Relaxed surfaces of La2NiSb (Pnma)

Miller indices refer to the conventional cell with roughly a = 8.3 Å, b = 4.5 Å, c = 11.8 Å. A slab's termination, or an adsorbate's site, needn't be the most stable one. Unless it was free, the lattice is the bulk crystal's, which may come from another functional.

A (101) slab (16 La, 8 Ni and 8 Sb atoms), relaxed in r2SCAN+rVV10:
32
Lattice="4.5654 0 0 0 14.3358 0 0 0 28.924" pbc="T T F"
Sb 1.141 14.038 7.969
La 3.424 6.258 8.978
La 3.424 1.644 9.273
La 3.424 12.504 9.591
Sb 1.141 4.054 9.988
La 1.141 9.191 10.009
Ni 1.141 14.237 10.587
Ni 1.141 6.667 10.757
Ni 3.424 7.701 11.27
Ni 3.424 0.116 11.673
La 3.424 5.051 12.203
Sb 3.424 10.208 12.229
La 1.141 1.815 12.606
La 1.141 12.589 12.705
La 1.141 8.042 13.337
Sb 3.424 0.035 14.358
Sb 1.141 4.697 14.566
La 3.424 11.026 15.587
La 3.424 6.478 16.219
La 3.424 2.917 16.318
Sb 1.141 8.86 16.695
La 1.141 14.017 16.721
Ni 1.141 4.616 17.251
Ni 1.141 11.366 17.654
Ni 3.424 12.401 18.167
Ni 3.424 4.831 18.337
Sb 3.424 0.678 18.936
La 3.424 9.877 18.915
La 1.141 6.564 19.333
La 1.141 3.088 19.651
La 1.141 12.809 19.946
Sb 3.424 5.03 20.955

A (001) slab (8 La, 4 Ni and 4 Sb atoms), relaxed in r2SCAN+rVV10:
16
Lattice="4.5654 0 0 0 8.2363 0 0 0 26.1899" pbc="T T F"
La 3.424 7.713 7.907
Sb 1.141 5.497 8.443
La 1.141 2.426 9.593
Ni 1.141 7.816 9.806
Ni 3.424 0.556 10.332
La 3.424 5.913 10.793
Sb 3.424 2.704 12.001
La 1.141 0.314 12.462
La 1.141 4.432 13.728
Sb 3.424 6.822 14.188
La 3.424 1.795 15.397
Ni 3.424 4.674 15.858
Ni 1.141 3.698 16.384
La 1.141 6.544 16.597
Sb 1.141 1.379 17.746
La 3.424 3.595 18.283

A (100) slab (16 La, 8 Ni and 8 Sb atoms, net moment 1 μB), relaxed in r2SCAN+rVV10 with the first 14 atoms held:
32
Lattice="4.5654 0 0 0 11.7336 0 0 0 31.2192" pbc="T T F"
La 3.424 2.342 12.15
La 1.141 9.392 12.771
Ni 3.424 11.502 12.983
Sb 1.141 4.023 13.876
La 3.424 6.449 14.262
La 1.141 0.582 14.777
Sb 3.424 9.89 15.163
Ni 1.141 5.635 16.056
La 3.424 3.525 16.268
La 1.141 8.208 16.889
Ni 3.424 6.099 17.101
Sb 1.141 1.844 17.994
La 3.424 11.151 18.38
La 1.141 5.284 18.895
La 3.424 3.604 8.039
Ni 1.141 5.476 8.242
La 1.141 7.963 8.502
Ni 3.424 6.125 8.943
Sb 1.141 1.911 9.735
La 3.424 11.18 10.187
La 1.141 5.264 10.806
Sb 3.424 7.8 10.974
Ni 1.141 0.243 11.912
Sb 3.424 7.666 19.281
Ni 1.141 0.287 20.212
La 3.424 2.421 20.409
La 1.141 9.354 20.984
Ni 3.424 11.527 21.208
Sb 1.141 4.153 22.153
La 3.424 6.453 22.359
La 1.141 0.448 22.922
Sb 3.424 9.78 23.274

A (102) slab (24 La, 12 Ni and 12 Sb atoms, net moment 0.1 μB), relaxed in r2SCAN+rVV10 with the first 28 atoms held:
48
Lattice="4.5654 0 0 0 20.2244 0 0 0 32.4745" pbc="T T F"
Sb 1.141 5.577 12.598
La 1.141 19.119 12.977
Sb 1.141 10.195 13.213
Ni 1.141 12.906 13.165
Sb 3.424 16.737 13.345
Ni 3.424 14.026 13.393
La 3.424 7.814 13.581
Sb 3.424 1.131 13.96
La 3.424 4.484 14.799
La 3.424 11.855 15.006
La 1.141 15.015 15.098
Ni 1.141 6.418 15.176
Ni 3.424 6.999 16.16
La 3.424 18.626 16.239
La 1.141 1.562 16.331
La 1.141 8.933 16.538
Sb 1.141 12.286 17.377
La 1.141 5.603 17.756
Ni 1.141 19.615 17.943
Sb 1.141 16.904 17.992
Sb 3.424 3.221 18.123
Ni 3.424 0.51 18.172
La 3.424 14.522 18.359
Sb 3.424 7.84 18.738
La 3.424 11.192 19.577
La 3.424 18.563 19.784
La 1.141 1.499 19.876
Ni 1.141 13.126 19.955
Sb 1.141 18.897 8.044
La 3.424 0.776 8.773
La 3.424 17.892 10.061
Ni 1.141 20.067 10.444
Ni 3.424 0.344 11.386
La 3.424 11.964 11.58
La 1.141 15.045 11.605
La 1.141 2.329 11.867
La 3.424 5.139 20.929
Ni 3.424 13.681 20.893
La 1.141 8.335 21.066
La 1.141 15.678 21.271
Sb 1.141 3.442 22.571
La 1.141 12.479 22.698
Ni 1.141 6.129 22.813
Sb 3.424 9.97 22.845
Ni 3.424 7.253 22.937
Sb 3.424 14.742 23.295
La 3.424 4.918 24.306
La 1.141 8.196 24.49
